Relaxed point defects in SrBiSbO6 (P312)

Each is one defect in a periodic cell, named by the atoms that it adds and removes. Nearby atoms may have rearranged, and its site needn't be the most stable one. Unless it was free, the lattice is the bulk crystal's, which may come from another functional.

Sr in place of one Sb atom (Bi8O48Sb7Sr9, charge -2, atomic moments summing to 0.8 μB), loosely relaxed in r2SCAN:
72
Lattice="0 0 10.7474 5.4341 9.4122 0 -5.4341 9.4122 0" pbc="T T T"
Sr -5.397 9.432 0.049
Sr -0.034 9.419 0.043
Sr -2.703 14.077 0.048
Sr 2.71 14.113 0.025
O 1.462 3.052 1.321
O -3.363 9.16 1.311
O -0.804 11.324 1.334
O 1.658 6.412 1.541
O 2.013 9.469 1.542
O -0.948 17.047 1.538
O -0.778 4.829 1.56
O -0.878 7.617 1.561
O 4.314 11.08 1.559
O 1.833 12.372 1.573
O -0.712 14.241 1.572
O 1.643 15.738 1.56
Bi -0.067 3.165 2.672
Sb 0.012 6.268 2.681
Bi -2.707 7.786 2.664
Bi 2.723 7.834 2.677
Sr -2.722 10.983 2.707
Sb 2.701 10.969 2.683
Bi 0.045 12.593 2.717
Sb 0.007 15.699 2.683
O 0.715 4.808 3.8
O -1.635 6.325 3.791
O 0.969 7.607 3.831
O 3.396 9.474 3.826
O 1.092 11.078 3.809
O 3.571 12.372 3.795
O 0.787 14.257 3.806
O -1.635 15.849 3.83
O 0.912 17.044 3.796
O 0.764 1.876 4.038
O -2.023 9.142 4.042
O -1.48 12.495 4.061
Sr -2.713 4.712 5.344
Sr 2.715 4.706 5.327
Sr 0 9.409 5.33
Sr 0.002 18.805 5.333
O -0.689 4.783 6.926
O 1.638 6.427 6.932
O -0.945 7.614 6.931
O -3.43 9.487 6.931
O 2.033 9.484 6.93
O -1.069 11.101 6.932
O 4.355 11.125 6.927
O -3.647 12.338 6.927
O 1.778 12.324 6.927
O -0.692 14.194 6.93
O 1.633 15.829 6.928
O -0.953 17.024 6.932
Sb -2.716 10.976 8.047
Bi 0.011 3.135 8.054
Sb 0.001 6.275 8.064
Bi -2.722 7.844 8.058
Bi 2.717 7.841 8.075
Sb 2.724 10.976 8.062
Bi -0.002 12.539 8.053
Sb -0.006 15.681 8.065
O 0.696 4.784 9.189
O -1.643 6.416 9.191
O 0.942 7.622 9.201
O -2.013 9.489 9.174
O 3.418 9.488 9.2
O -4.355 11.111 9.172
O 1.086 11.122 9.189
O -1.779 12.328 9.175
O 3.67 12.326 9.192
O 0.689 14.186 9.193
O -1.642 15.825 9.202
O 0.94 17.025 9.191

Bi in place of one O atom (Bi9O47Sb8Sr8, charge +1), loosely relaxed in r2SCAN:
72
Lattice="0 0 10.7474 5.4341 9.4122 0 -5.4341 9.4122 0" pbc="T T T"
Sr -2.609 4.677 0.034
Sr 2.657 4.843 0.013
Sr 4.488 8.919 0.017
Sr 0.344 9.338 0.084
Bi -3.497 10.21 0.311
O -0.434 4.74 1.426
O 2.111 12.147 1.363
O -0.702 7.567 1.457
O 2.405 9.297 1.51
O -1.741 10.358 1.542
O -0.874 14.389 1.526
O -0.832 1.537 1.636
O 1.86 6.455 1.641
O -3.576 12.073 1.619
O 1.665 15.568 1.554
O -0.668 17.144 1.97
Bi 0.069 12.444 2.232
Sb 0.142 6.276 2.635
Bi -2.685 7.747 2.562
Bi -0.01 3.137 2.706
Sb 2.813 10.897 2.689
Sb 0.111 15.505 2.783
Bi 2.888 7.771 2.946
Sb -2.631 11.041 3.231
O 1.082 10.884 3.554
O -1.506 6.386 3.699
O 0.737 13.863 3.658
O 0.822 4.736 3.763
O 3.662 12.347 3.79
O 1.043 7.55 3.919
O 3.495 9.501 3.967
O -4.424 11.135 3.953
O -1.611 12.4 3.967
O 1.192 16.58 4.045
O -1.482 15.777 4.052
O -2.216 9.449 4.174
Sr 2.571 14.333 5.214
Sr -5.251 9.132 5.299
Sr 0.009 9.465 5.261
Sr -2.691 14.146 5.38
O 1.944 9.559 6.784
O 1.697 2.968 6.892
O -0.82 4.84 6.878
O 1.537 6.422 6.861
O 4.345 11.05 6.928
O -1.081 11.25 6.922
O 1.719 12.459 6.859
O -1.006 7.731 6.977
O 4.441 7.714 6.984
O -3.409 9.579 7.037
O 1.538 15.989 7.011
O -0.797 14.357 7.053
Bi 2.58 7.894 7.907
Sb 2.607 11.051 7.934
Bi -0.108 3.176 7.973
Sb -0.095 6.294 8.029
Sb -2.699 11.136 8.001
Bi -2.753 7.918 8.132
Bi -0.009 12.704 8.077
Sb -0.058 15.829 8.188
O 0.595 4.79 9.138
O 2.991 9.541 9.145
O 0.997 11.23 9.131
O 3.604 12.308 9.133
O -1.693 6.486 9.225
O 0.899 7.597 9.15
O -1.808 12.43 9.216
O 3.747 6.708 9.317
O -4.286 11.282 9.257
O 0.657 14.325 9.274
O 0.904 17.228 9.302
O -2.094 9.662 9.381

Bi in place of one O atom (Bi9O47Sb8Sr8, charge +3), loosely relaxed in r2SCAN:
72
Lattice="0 0 10.7474 5.4341 9.4122 0 -5.4341 9.4122 0" pbc="T T T"
Sr 2.865 5.046 0.001
Sr 2.665 14.018 0.017
Bi -2.835 10.76 0.117
O -0.787 7.713 1.384
O -0.669 4.791 1.477
O 2.417 9.329 1.493
O 1.818 12.068 1.48
O 1.621 15.636 1.512
O -0.996 16.731 1.539
O 1.684 6.398 1.596
O -0.674 14.002 1.642
O -0.887 1.631 1.65
O -1.233 11.018 1.772
O -3.546 12.257 1.753
Bi -2.801 7.956 2.368
Sb -0.041 6.374 2.584
Bi -0.072 3.236 2.736
Sb 2.829 10.841 2.718
Bi 0.181 12.473 2.746
Sb 0.088 15.559 2.732
Bi 2.805 7.696 2.827
Sb -2.649 11.229 3.283
O -1.689 6.642 3.636
O 1.099 10.889 3.747
O 0.575 4.882 3.825
O 0.974 7.607 3.827
O 3.585 12.321 3.801
O 0.943 16.98 3.752
O 3.489 9.396 3.898
O 0.845 14.092 3.856
O -1.548 15.694 3.916
O -2.25 9.55 4.027
O 1.028 1.969 4.082
O -1.506 12.472 4.121
Sr -2.6 4.921 5.308
Sr -5.335 9.281 5.336
Sr -0.112 9.254 5.338
Sr 2.592 4.793 5.413
O 1.903 9.567 6.816
O -0.674 4.714 6.939
O 1.549 6.436 6.878
O -3.309 9.366 6.869
O 4.332 11.046 6.943
O -1.064 11.229 6.901
O -3.717 12.273 6.901
O 1.739 12.49 6.917
O -1.004 17.069 6.901
O -0.997 7.504 6.96
O 1.544 15.803 6.992
O -0.946 14.276 7.111
Bi 2.603 7.906 7.909
Sb -2.718 10.918 7.861
Sb 2.617 11.047 7.957
Bi -0.047 3.067 8.071
Sb -0.021 6.18 8.107
Bi -2.718 7.739 8.116
Bi -0.025 12.664 8.062
Sb -0.082 15.785 8.126
O 0.747 4.675 9.193
O -1.66 6.317 9.243
O 0.957 7.506 9.189
O -1.941 9.501 9.162
O 3.019 9.531 9.182
O -4.348 10.94 9.158
O 0.998 11.243 9.158
O 3.637 12.251 9.202
O 0.941 17.124 9.235
O 3.79 6.769 9.285
O 0.499 14.274 9.317
O -1.941 12.149 9.361
Sr 4.776 9.101 10.696
Sr 0.505 9.309 10.739

Bi in place of one O atom (Bi9O47Sb8Sr8, charge +5), loosely relaxed in r2SCAN:
72
Lattice="0 0 10.7474 5.4341 9.4122 0 -5.4341 9.4122 0" pbc="T T T"
O 1.581 6.588 1.534
O 2.322 9.406 1.509
O 1.903 12.223 1.467
O 1.609 15.933 1.516
O -0.885 1.63 1.595
O -0.669 4.823 1.555
O -1.189 11.078 1.635
O -3.534 12.279 1.615
O -0.67 14.104 1.558
O -1.042 16.846 1.559
O -1.008 7.673 1.653
Bi 0.206 12.554 2.637
Bi -0.018 3.181 2.687
Sb 0.043 6.283 2.72
Sb 2.837 10.912 2.673
Sb -0.012 15.631 2.694
Bi 2.746 7.8 2.837
Bi -2.698 7.64 2.867
Sb -2.595 11.246 3.092
O -2.161 9.48 3.747
O 1.126 11.033 3.718
O 0.866 14.207 3.745
O 0.813 4.769 3.759
O 3.689 12.292 3.816
O 0.898 17.075 3.801
O -1.563 6.334 3.938
O 0.95 7.602 3.902
O 3.436 9.464 3.896
O -4.321 11.241 3.931
O -1.583 15.772 3.903
O -1.466 12.417 4.037
Sr -0.006 9.421 5.388
Sr 5.378 9.43 5.425
Sr 2.703 4.746 5.456
Sr 2.714 14.008 5.45
O -3.3 9.363 6.741
O 1.607 2.836 6.85
O -0.724 4.713 6.94
O 1.592 6.387 6.872
O -0.917 7.576 6.93
O 1.943 9.526 6.866
O -1.108 11.305 6.881
O -0.969 17.04 6.907
O 4.253 11.061 7.001
O 1.656 12.381 7.009
O 1.573 15.747 6.963
O -0.919 14.241 7.173
Sb -2.775 10.918 7.771
Bi 2.644 7.85 7.928
Bi -2.694 7.74 8.005
Bi -0.112 3.076 8.099
Sb -0.005 6.181 8.054
Sb 2.567 10.996 8.077
Sb -0.032 15.76 8.134
Bi -0.068 12.629 8.181
O -1.954 9.528 9.064
O -4.375 10.894 9.12
O 0.693 4.661 9.196
O -1.623 6.393 9.205
O 1.019 7.403 9.211
O -4.428 7.713 9.183
O 0.914 11.154 9.248
O 3.857 6.756 9.312
O 2.975 9.472 9.255
O 3.592 12.24 9.273
O 0.559 14.263 9.348
O -2.042 12.155 9.352
Sr 4.827 9.097 10.626
Sr -2.705 4.731 10.731
Sr 2.732 5.092 10.712
Sr 0.447 9.155 10.743
Bi -2.851 10.708 10.736

Bi in place of one O atom (Bi9O47Sb8Sr8, charge +2, atomic moments summing to 0.9 μB), loosely relaxed in r2SCAN:
72
Lattice="0 0 10.7474 5.4341 9.4122 0 -5.4341 9.4122 0" pbc="T T T"
Sr 0.419 9.394 0.031
Sr 2.724 14.029 0.012
Bi -3.256 10.307 0.261
O -0.727 7.644 1.429
O 1.955 12.051 1.398
O -0.585 4.759 1.464
O 2.407 9.288 1.497
O -0.867 1.573 1.633
O 1.783 6.366 1.623
O -1.537 10.675 1.566
O -0.753 14.16 1.584
O 1.668 15.573 1.568
O -3.596 12.134 1.674
O -0.853 16.881 1.695
Bi -2.72 7.835 2.476
Sb 0.056 6.31 2.606
Bi 0.146 12.452 2.569
Bi -0.053 3.173 2.719
Sb 2.834 10.839 2.702
Sb 0.116 15.53 2.777
Bi 2.846 7.704 2.867
Sb -2.662 11.129 3.235
O -1.583 6.517 3.687
O 1.121 10.84 3.681
O 0.691 4.791 3.796
O 3.609 12.323 3.788
O 0.8 14 3.817
O 1.021 7.555 3.873
O 3.527 9.414 3.905
O 1.071 16.831 3.89
O 1.002 1.819 4.009
O -1.6 12.432 4.041
O -1.501 15.736 3.984
O -2.216 9.491 4.066
Sr -2.715 4.919 5.293
Sr -0.055 9.329 5.315
Sr 2.662 4.786 5.405
Sr -5.298 9.226 5.353
O 1.926 9.563 6.798
O -0.756 4.797 6.921
O 1.538 6.431 6.892
O 4.336 11.049 6.929
O -1.054 11.247 6.873
O -3.734 12.338 6.868
O 1.738 12.49 6.874
O -0.992 7.639 6.994
O 4.43 7.722 6.971
O -3.329 9.508 6.975
O 1.54 15.951 6.993
O -0.847 14.359 7.052
Bi 2.58 7.906 7.931
Sb -2.677 11.081 7.933
Sb 2.605 11.059 7.936
Bi -0.075 3.129 8.01
Bi -0.026 12.708 8.046
Sb -0.064 6.246 8.095
Bi -2.732 7.857 8.134
Sb -0.066 15.832 8.162
O 0.999 11.269 9.128
O 0.66 4.735 9.174
O -1.693 6.415 9.247
O 0.914 7.567 9.193
O 2.967 9.55 9.174
O -4.293 11.145 9.192
O 3.632 12.271 9.163
O -1.834 12.356 9.206
O 3.769 6.738 9.314
O -1.992 9.619 9.306
O 0.601 14.323 9.272
O 0.927 17.213 9.283
Sr 2.773 4.884 10.718
Sr 4.6 9.049 10.72

Bi in place of one O atom (Bi9O47Sb8Sr8, charge +4, atomic moments summing to 0.8 μB), loosely relaxed in r2SCAN:
72
Lattice="0 0 10.7474 5.4341 9.4122 0 -5.4341 9.4122 0" pbc="T T T"
Sr 2.686 14.058 -0.001
Bi -2.842 10.728 0.062
O -0.68 4.8 1.51
O -0.865 7.707 1.471
O 2.384 9.355 1.501
O 1.853 12.12 1.478
O 1.595 15.734 1.49
O -1.037 16.755 1.536
O -0.885 1.622 1.636
O 1.627 6.48 1.559
O -0.671 14.029 1.602
O -1.218 11.045 1.713
O -3.543 12.259 1.688
Sb -0.018 6.329 2.642
Bi -2.751 7.838 2.564
Bi -0.052 3.208 2.716
Sb 2.832 10.862 2.707
Bi 0.194 12.501 2.705
Sb 0.035 15.579 2.707
Bi 2.771 7.731 2.831
Sb -2.622 11.25 3.203
O -1.658 6.512 3.741
O 1.107 10.939 3.738
O 0.674 4.833 3.793
O 3.627 12.304 3.812
O 0.854 14.139 3.803
O 0.904 17.021 3.757
O 0.952 7.601 3.854
O 3.458 9.411 3.903
O -2.204 9.538 3.923
O -1.571 15.714 3.904
O 1.071 1.923 4.027
O -1.485 12.459 4.089
Sr -2.646 4.787 5.375
Sr 2.632 4.776 5.437
Sr -0.061 9.318 5.368
Sr 0.028 18.763 5.377
O -3.295 9.371 6.813
O 1.926 9.561 6.839
O -0.684 4.711 6.944
O 1.564 6.424 6.877
O -1.07 11.263 6.9
O -3.75 12.27 6.893
O -0.997 17.059 6.902
O -0.965 7.532 6.951
O 4.316 11.049 6.975
O 1.723 12.459 6.958
O 1.551 15.783 6.981
O -0.933 14.264 7.135
Sb -2.731 10.919 7.828
Bi 2.615 7.887 7.919
Sb 2.61 11.033 8.007
Bi -0.063 3.073 8.093
Sb -0.014 6.181 8.09
Bi -2.71 7.741 8.068
Bi -0.03 12.658 8.105
Sb -0.066 15.782 8.129
O -1.937 9.509 9.122
O -4.352 10.918 9.149
O 0.732 4.675 9.202
O -1.651 6.342 9.224
O 0.975 7.473 9.2
O 2.993 9.511 9.217
O 0.976 11.223 9.194
O 3.631 12.244 9.239
O 0.963 17.136 9.207
O 3.813 6.766 9.294
O 0.518 14.277 9.331
O -1.982 12.139 9.375
Sr 2.815 5.065 10.735
Sr 4.787 9.094 10.673
Sr 0.499 9.269 10.729

Bi in place of one Sr atom (Bi9O48Sb8Sr7, charge +3), relaxed in r2SCAN:
72
Lattice="0 0 10.7474 5.4341 9.4122 0 -5.4341 9.4122 0" pbc="T T T"
Sr 2.681 4.718 0.005
Sr -0.022 9.397 0.006
Bi 5.41 9.411 0.005
Sr 2.708 14.123 0.005
O -3.627 9.479 1.407
O 2.036 9.479 1.439
O 4.443 10.977 1.408
O -3.707 12.319 1.441
O 1.612 15.861 1.434
O -0.888 17.2 1.401
O -0.694 4.784 1.51
O 1.599 6.448 1.51
O -0.986 7.602 1.51
O -1.137 11.14 1.469
O 1.758 12.292 1.475
O -0.688 14.214 1.468
Bi 0.012 3.155 2.615
Bi -2.751 7.807 2.613
Bi 2.658 7.868 2.62
Sb 2.681 10.947 2.593
Sb -2.765 11.016 2.588
Bi -0.02 12.547 2.625
Sb 0.015 15.687 2.583
Sb -0.029 6.278 2.681
O -2.102 9.493 3.656
O 3.665 12.281 3.665
O 0.678 14.205 3.745
O -1.638 15.868 3.652
O 0.923 17.025 3.746
O 0.683 4.777 3.787
O -1.685 6.41 3.784
O 0.918 7.64 3.79
O 3.385 9.484 3.752
O -4.375 11.141 3.754
O 1.063 11.111 3.75
O -1.804 12.324 3.752
Sr -0.025 9.436 5.381
Sr 5.417 9.414 5.38
Sr -2.721 14.106 5.38
Sr 2.676 14.104 5.378
O -0.732 4.779 6.976
O 1.628 6.409 6.973
O -0.964 7.648 6.982
O -3.425 9.491 7.012
O -1.108 11.117 7.01
O 4.332 11.141 7.002
O 1.764 12.325 7.006
O -0.715 14.206 7.006
O -0.969 17.025 7.004
O 2.058 9.487 7.092
O -3.705 12.291 7.104
O 1.595 15.873 7.104
Bi -0.06 3.155 8.142
Sb -0.024 6.278 8.087
Bi 2.703 7.801 8.136
Bi -2.709 7.87 8.147
Bi -0.019 12.548 8.132
Sb -2.722 10.951 8.174
Sb 2.718 11.008 8.166
Sb -0.056 15.688 8.171
O 0.644 4.781 9.253
O -1.648 6.449 9.257
O 0.948 7.597 9.255
O -2.074 9.481 9.324
O 3.589 9.471 9.34
O 1.092 11.133 9.282
O -1.796 12.295 9.29
O 3.661 12.307 9.317
O 0.646 14.215 9.288
O -1.657 15.858 9.314
O -4.486 10.972 9.352
O 0.842 17.198 9.359

Bi in place of one Sr atom (Bi9O48Sb8Sr7, charge +2, atomic moments summing to 0.9 μB), loosely relaxed in r2SCAN:
72
Lattice="0 0 10.7474 5.4341 9.4122 0 -5.4341 9.4122 0" pbc="T T T"
Sr 2.685 4.71 0.006
Sr -0.025 9.402 0.006
Bi 5.412 9.412 0.008
Sr 2.704 14.126 0.005
O -0.7 4.782 1.531
O 1.607 6.43 1.536
O -0.975 7.609 1.535
O -3.543 9.483 1.477
O 2.019 9.479 1.485
O 4.393 11.036 1.474
O -1.128 11.14 1.497
O -3.704 12.32 1.487
O 1.754 12.306 1.502
O -0.696 14.212 1.5
O 1.619 15.853 1.487
O -0.921 17.127 1.474
Bi 2.671 7.854 2.649
Sb -2.756 11.004 2.627
Sb 2.682 10.96 2.628
Bi -0.024 12.55 2.645
Sb 0.006 15.687 2.627
Bi -0.003 3.148 2.65
Sb -0.026 6.273 2.691
Bi -2.74 7.822 2.653
O -2.071 9.497 3.727
O 3.649 12.299 3.73
O -1.642 15.853 3.725
O 0.675 4.777 3.811
O -1.673 6.415 3.809
O 0.922 7.627 3.811
O 3.382 9.486 3.779
O -4.379 11.13 3.781
O 1.056 11.118 3.774
O -1.803 12.33 3.776
O 0.676 14.199 3.777
O 0.924 17.03 3.781
Sr 2.707 4.701 5.38
Sr -0.017 9.427 5.381
Sr 5.409 9.413 5.379
Sr 2.682 14.109 5.379
O -0.721 4.781 6.948
O 1.625 6.419 6.951
O -0.966 7.634 6.953
O -3.43 9.49 6.978
O 2.035 9.495 7.03
O -1.1 11.12 6.979
O 4.335 11.133 6.981
O -3.693 12.304 7.031
O 1.759 12.33 6.982
O -0.718 14.2 6.979
O 1.598 15.851 7.029
O -0.969 17.032 6.978
Bi -0.042 3.154 8.11
Sb -0.02 6.276 8.071
Bi 2.699 7.819 8.11
Bi -2.721 7.854 8.107
Sb -2.725 10.96 8.128
Sb 2.71 11.003 8.132
Bi -0.02 12.549 8.111
Sb -0.047 15.688 8.13
O 0.659 4.785 9.227
O -1.652 6.433 9.225
O 0.934 7.607 9.23
O -2.065 9.479 9.27
O 3.499 9.483 9.284
O -4.433 11.043 9.284
O 1.08 11.133 9.258
O -1.797 12.304 9.256
O 3.659 12.319 9.274
O 0.65 14.21 9.258
O -1.662 15.848 9.271
O 0.875 17.127 9.284

Sb in place of one O atom (Bi8O47Sb9Sr8, charge +1), loosely relaxed in r2SCAN:
72
Lattice="0 0 10.7474 5.4341 9.4122 0 -5.4341 9.4122 0" pbc="T T T"
Sr 4.578 9.013 0.019
Sr 2.712 14.013 0.034
Sr 0.368 9.433 0.076
Sb -3.439 10.322 0.233
O -0.54 4.768 1.413
O -0.646 7.641 1.446
O -1.798 10.457 1.375
O 1.997 12.07 1.409
O 2.385 9.281 1.523
O -3.631 12.078 1.5
O -0.734 14.252 1.509
O 1.704 15.563 1.549
O 1.853 6.375 1.627
O 4.515 10.988 1.591
O -0.754 16.978 1.793
Bi 0.069 12.39 2.443
Bi -2.678 7.801 2.483
Bi -0.06 3.149 2.645
Sb 0.121 6.288 2.596
Sb 2.814 10.857 2.727
Sb 0.143 15.488 2.753
Bi 2.898 7.72 2.892
Sb -2.667 11.101 3.142
O 0.751 4.726 3.737
O -1.509 6.468 3.682
O 1.164 10.842 3.727
O 0.772 13.901 3.738
O 0.967 1.681 3.828
O 3.656 12.336 3.79
O 1.084 7.489 3.914
O 3.582 9.431 3.911
O -1.801 12.504 3.989
O -1.464 15.734 3.992
O 1.152 16.688 3.952
O -2.137 9.534 4.058
Sr -2.774 4.95 5.212
Sr -5.227 9.163 5.302
Sr 0.001 9.347 5.274
Sr 2.651 4.834 5.378
O 1.971 9.59 6.782
O 1.808 12.499 6.843
O 1.72 2.979 6.897
O -0.794 4.867 6.928
O 1.499 6.483 6.886
O 4.409 7.718 6.925
O 4.417 11.07 6.949
O -1.023 11.226 6.889
O -1.018 7.745 7.034
O -0.785 14.362 6.974
O 1.549 16.033 6.964
O -3.369 9.594 7.051
Bi 2.584 7.926 7.924
Sb 2.663 11.071 7.922
Bi -0.064 3.211 8.007
Sb -2.636 11.156 7.975
Bi 0.038 12.727 7.994
Sb -0.096 6.324 8.099
Sb -0.068 15.842 8.111
Bi -2.77 7.918 8.171
O 3.037 9.565 9.145
O 1.048 11.285 9.099
O 0.654 4.819 9.167
O 0.902 7.648 9.183
O 3.662 12.3 9.158
O -1.737 12.458 9.157
O 0.666 14.352 9.198
O -1.712 6.479 9.273
O 3.756 6.705 9.269
O -4.176 11.336 9.308
O 0.863 17.233 9.253
O -2.118 9.708 9.428
Sr 2.794 4.859 10.74

Sb in place of one O atom (Bi8O47Sb9Sr8, charge +3), loosely relaxed in r2SCAN:
72
Lattice="0 0 10.7474 5.4341 9.4122 0 -5.4341 9.4122 0" pbc="T T T"
Sr 2.844 5.05 0.01
Sr 0.468 9.304 0.012
Sr 2.674 14.034 0.026
Sb -2.833 10.795 0.084
O -0.786 7.688 1.38
O -0.659 4.791 1.46
O 2.389 9.332 1.501
O 1.819 12.08 1.466
O 1.596 15.618 1.514
O -0.919 1.628 1.636
O 1.683 6.404 1.603
O -1.264 11.035 1.626
O -3.559 12.212 1.633
O -0.697 14.026 1.631
O -0.999 16.756 1.561
Bi -2.799 7.93 2.363
Sb -0.041 6.366 2.59
Bi -0.081 3.223 2.7
Sb 2.808 10.845 2.716
Bi 0.167 12.486 2.703
Sb 0.075 15.564 2.745
Bi 2.792 7.708 2.835
Sb -2.651 11.198 3.179
O -1.69 6.603 3.636
O 1.066 10.897 3.721
O 0.593 4.853 3.802
O 0.962 7.601 3.84
O 3.585 12.321 3.792
O 0.942 16.965 3.775
O 3.468 9.409 3.911
O 0.821 14.079 3.853
O -1.565 15.699 3.924
O 1.04 1.941 4.003
O -2.199 9.565 3.984
O -1.548 12.466 4.033
Sr -2.609 4.91 5.3
Sr -5.338 9.286 5.327
Sr -0.099 9.274 5.34
Sr 2.598 4.771 5.405
O 1.926 9.568 6.824
O 1.556 6.436 6.876
O -3.325 9.382 6.902
O -3.706 12.286 6.946
O 1.764 12.475 6.926
O -0.995 17.058 6.897
O -0.677 4.727 6.951
O -0.997 7.538 6.975
O 4.365 11.052 6.964
O -1.067 11.234 6.954
O 1.557 15.798 7.002
O -0.929 14.252 7.116
Bi 2.617 7.9 7.916
Sb -2.725 10.922 7.903
Sb 2.647 11.035 7.973
Bi -0.047 3.093 8.102
Sb -0.015 6.202 8.104
Bi -2.722 7.745 8.134
Bi 0.019 12.658 8.073
Sb -0.077 15.777 8.123
O 0.748 4.705 9.206
O 0.962 7.528 9.185
O -1.978 9.525 9.22
O 3.072 9.521 9.182
O -4.32 10.982 9.245
O 1.017 11.222 9.166
O 3.636 12.258 9.221
O 0.935 17.114 9.238
O -1.649 6.333 9.251
O 3.791 6.74 9.276
O 0.517 14.27 9.322
O -1.964 12.103 9.484
Sr 4.833 9.121 10.72

Sb in place of one O atom (Bi8O47Sb9Sr8, charge +5), loosely relaxed in r2SCAN:
72
Lattice="0 0 10.7474 5.4341 9.4122 0 -5.4341 9.4122 0" pbc="T T T"
Sr 0.387 9.158 0.015
O -0.67 4.822 1.537
O 2.273 9.399 1.522
O -1.221 11.082 1.512
O 1.885 12.232 1.457
O -3.549 12.254 1.501
O 1.601 15.923 1.517
O -0.938 1.632 1.563
O 1.591 6.564 1.556
O -0.989 7.644 1.646
O -0.679 14.133 1.551
O -1.039 16.87 1.583
Bi -0.032 3.162 2.639
Bi 0.18 12.562 2.61
Sb 0.045 6.261 2.73
Sb 2.806 10.913 2.666
Sb -0.013 15.642 2.71
Bi -2.692 7.645 2.838
Bi 2.737 7.802 2.846
Sb -2.614 11.198 2.982
O 0.811 4.725 3.744
O -2.127 9.478 3.714
O 1.09 11.038 3.702
O -4.337 11.177 3.82
O 3.684 12.289 3.795
O 0.839 14.194 3.75
O 0.919 17.072 3.811
O -1.573 6.327 3.925
O 0.947 7.576 3.922
O 3.414 9.475 3.901
O -1.584 15.781 3.918
O -1.526 12.391 3.955
Sr 2.707 4.733 5.445
Sr 0.005 9.43 5.387
Sr 5.379 9.433 5.411
Sr 2.717 14.007 5.439
O -3.32 9.377 6.791
O 1.617 2.848 6.887
O 1.599 6.397 6.876
O 1.968 9.53 6.867
O -1.103 11.294 6.927
O -0.957 17.027 6.897
O -0.726 4.739 6.958
O -0.918 7.619 6.958
O 4.292 11.071 7.019
O 1.675 12.372 7.016
O 1.591 15.742 6.975
O -0.904 14.212 7.171
Sb -2.775 10.928 7.809
Bi 2.665 7.856 7.935
Bi -2.697 7.745 8.033
Bi -0.11 3.107 8.122
Sb 0.003 6.211 8.06
Sb 2.597 10.989 8.084
Sb -0.031 15.745 8.125
Bi -0.037 12.618 8.2
O 0.702 4.692 9.208
O -1.606 6.416 9.23
O 1.03 7.435 9.213
O -4.434 7.692 9.189
O 3.054 9.474 9.246
O -2.007 9.561 9.152
O -4.335 10.945 9.213
O 3.861 6.733 9.302
O 0.94 11.133 9.254
O 3.591 12.263 9.277
O -2.04 12.121 9.441
O 0.567 14.258 9.355
Sr -2.707 4.745 10.739
Sr 2.734 5.094 10.721
Sr 4.898 9.1 10.656
Sb -2.858 10.753 10.714

Sb in place of one O atom (Bi8O47Sb9Sr8, charge +7), loosely relaxed in r2SCAN:
72
Lattice="0 0 10.7474 5.4341 9.4122 0 -5.4341 9.4122 0" pbc="T T T"
O -1.459 10.678 1.306
O -3.638 11.908 1.341
O -0.706 4.777 1.543
O 1.515 6.605 1.544
O 4.283 7.424 1.511
O 1.848 12.24 1.494
O 1.551 15.91 1.507
O 2.176 9.398 1.561
O 4.43 11.001 1.605
O -0.704 14.099 1.554
O -1.041 7.586 1.673
Bi -0.139 3.128 2.673
Sb 0.02 6.219 2.734
Sb 2.737 10.883 2.696
Bi 0.23 12.664 2.71
Sb -0.074 15.697 2.671
Bi -2.714 7.552 2.876
Bi 2.671 7.799 2.858
Sb -2.665 11.044 2.946
O 0.847 4.656 3.679
O 0.999 11.04 3.719
O 0.855 17.148 3.741
O -2.138 9.402 3.751
O -4.362 11.171 3.797
O 3.607 12.259 3.841
O -1.607 12.364 3.764
O 0.806 14.299 3.797
O 3.329 9.459 3.944
O -1.62 15.789 3.893
O -1.58 6.251 3.958
O 0.92 7.493 3.964
Sr 2.709 4.731 5.424
Sr 0.045 9.381 5.409
Sr 5.357 9.452 5.415
Sr 2.72 14.013 5.48
O -3.272 9.366 6.85
O -0.925 17.03 6.835
O 1.559 2.845 6.891
O 1.617 6.385 6.882
O 2.007 9.524 6.885
O -1.09 11.327 6.882
O 1.689 15.805 6.949
O -0.75 4.775 7.02
O 1.761 12.328 6.998
O -0.783 14.246 7.046
O -0.817 7.713 7.101
O 4.352 10.991 7.158
Sb -2.756 10.969 7.744
Bi 2.716 7.846 7.91
Sb 0.042 15.777 8.05
Sb 0.064 6.206 8.117
Bi -2.637 7.74 8.088
Bi 0.039 12.67 8.121
Bi -0.148 3.132 8.166
Sb 2.595 10.959 8.152
O -4.386 7.733 9.174
O 0.894 11.154 9.242
O 0.714 4.657 9.256
O -1.525 6.476 9.323
O 1.194 7.296 9.295
O 3 9.434 9.305
O -1.96 9.762 9.311
O -4.203 11.003 9.338
O 3.582 12.242 9.343
O -1.963 12.449 9.316
O 0.653 14.302 9.268
O -1.455 16.199 9.252
Sr 4.924 9.118 10.641
Sb -2.638 11.151 10.561
Sr -2.729 4.754 10.741
Sr 2.741 5.343 10.669
Sr 0.376 9.047 10.731
